Relaxed structures: Fm-3m Cu(100) on I4/mmm Sr4As2O(001)

4 cells of Cu(100) on 1 of Sr4As2O(001), with [01-1] along [010]; the film is strained by −4.1% and −4.1% in the plane and +4.9% along its normal. The learned potential PET-MAD placed the film on the substrate, for up to three pairs of terminations. DFT then relaxed up to 6 Å on each side of the interface, with the rest of the substrate held and the rest of the film rigid, and the same atoms of each slab alone.

The interface (As6Cu28O3Sr12), relaxed in r2SCAN+rVV10:
49
Lattice="4.8388 0 0 0 4.8388 0 0 0 50.4" pbc="T T F"
Sr 0.001 0.007 7.526
As 2.416 2.415 8.059
O 0 4.838 10.13
Sr 2.418 0 10.256
Sr 4.836 2.42 10.258
As 2.419 2.419 12.515
Sr 0 0 13.124
Sr 2.419 2.419 15.627
As 0 0 16.236
Sr 2.419 0 18.451
Sr 0 2.419 18.451
O 2.419 2.419 18.451
As 0 0 20.666
Sr 2.419 2.419 21.275
Sr 0 0 23.778
As 2.419 2.419 24.387
O 0.004 4.835 26.493
Sr 0.003 2.416 26.568
Sr 2.424 4.835 26.569
As 2.427 2.412 28.805
Sr 0.015 4.83 29.305
Cu 2.39 2.401 31.302
Cu 4.831 2.322 31.805
Cu 2.625 4.811 31.818
Cu 0.196 4.744 32.018
Cu 1.395 1.165 33.636
Cu 1.397 3.517 33.634
Cu 3.77 1.143 33.677
Cu 3.761 3.527 33.662
Cu 0.166 2.339 35.522
Cu 2.582 2.337 35.535
Cu 0.164 4.757 35.501
Cu 2.575 4.756 35.522
Cu 1.372 1.128 37.387
Cu 3.791 1.128 37.387
Cu 1.372 3.547 37.387
Cu 3.791 3.547 37.387
Cu 0.163 2.338 39.236
Cu 2.582 2.338 39.236
Cu 0.163 4.757 39.236
Cu 2.582 4.757 39.236
Cu 1.371 1.125 41.094
Cu 3.791 1.125 41.094
Cu 1.371 3.545 41.094
Cu 3.791 3.545 41.094
Cu 0.163 2.335 42.911
Cu 2.582 2.335 42.911
Cu 0.163 4.755 42.911
Cu 2.582 4.755 42.911

The strained slab of Fm-3m Cu(100) alone (Cu28), relaxed in r2SCAN+rVV10:
28
Lattice="4.8388 0 0 0 4.8388 0 0 0 25.6" pbc="T T F"
Cu 0.167 2.335 7.24
Cu 2.587 2.335 7.24
Cu 0.167 4.754 7.24
Cu 2.587 4.754 7.24
Cu 1.377 1.125 9.067
Cu 3.796 1.125 9.067
Cu 1.377 3.544 9.067
Cu 3.796 3.544 9.067
Cu 0.167 2.335 10.934
Cu 2.586 2.335 10.934
Cu 0.167 4.754 10.934
Cu 2.586 4.754 10.934
Cu 1.377 1.125 12.799
Cu 3.796 1.125 12.799
Cu 1.377 3.545 12.799
Cu 3.796 3.545 12.799
Cu 0.168 2.335 14.648
Cu 2.587 2.335 14.648
Cu 0.168 4.755 14.648
Cu 2.587 4.755 14.648
Cu 1.376 1.123 16.506
Cu 3.796 1.123 16.506
Cu 1.376 3.543 16.506
Cu 3.796 3.543 16.506
Cu 0.168 2.333 18.323
Cu 2.587 2.333 18.323
Cu 0.168 4.752 18.323
Cu 2.587 4.752 18.323
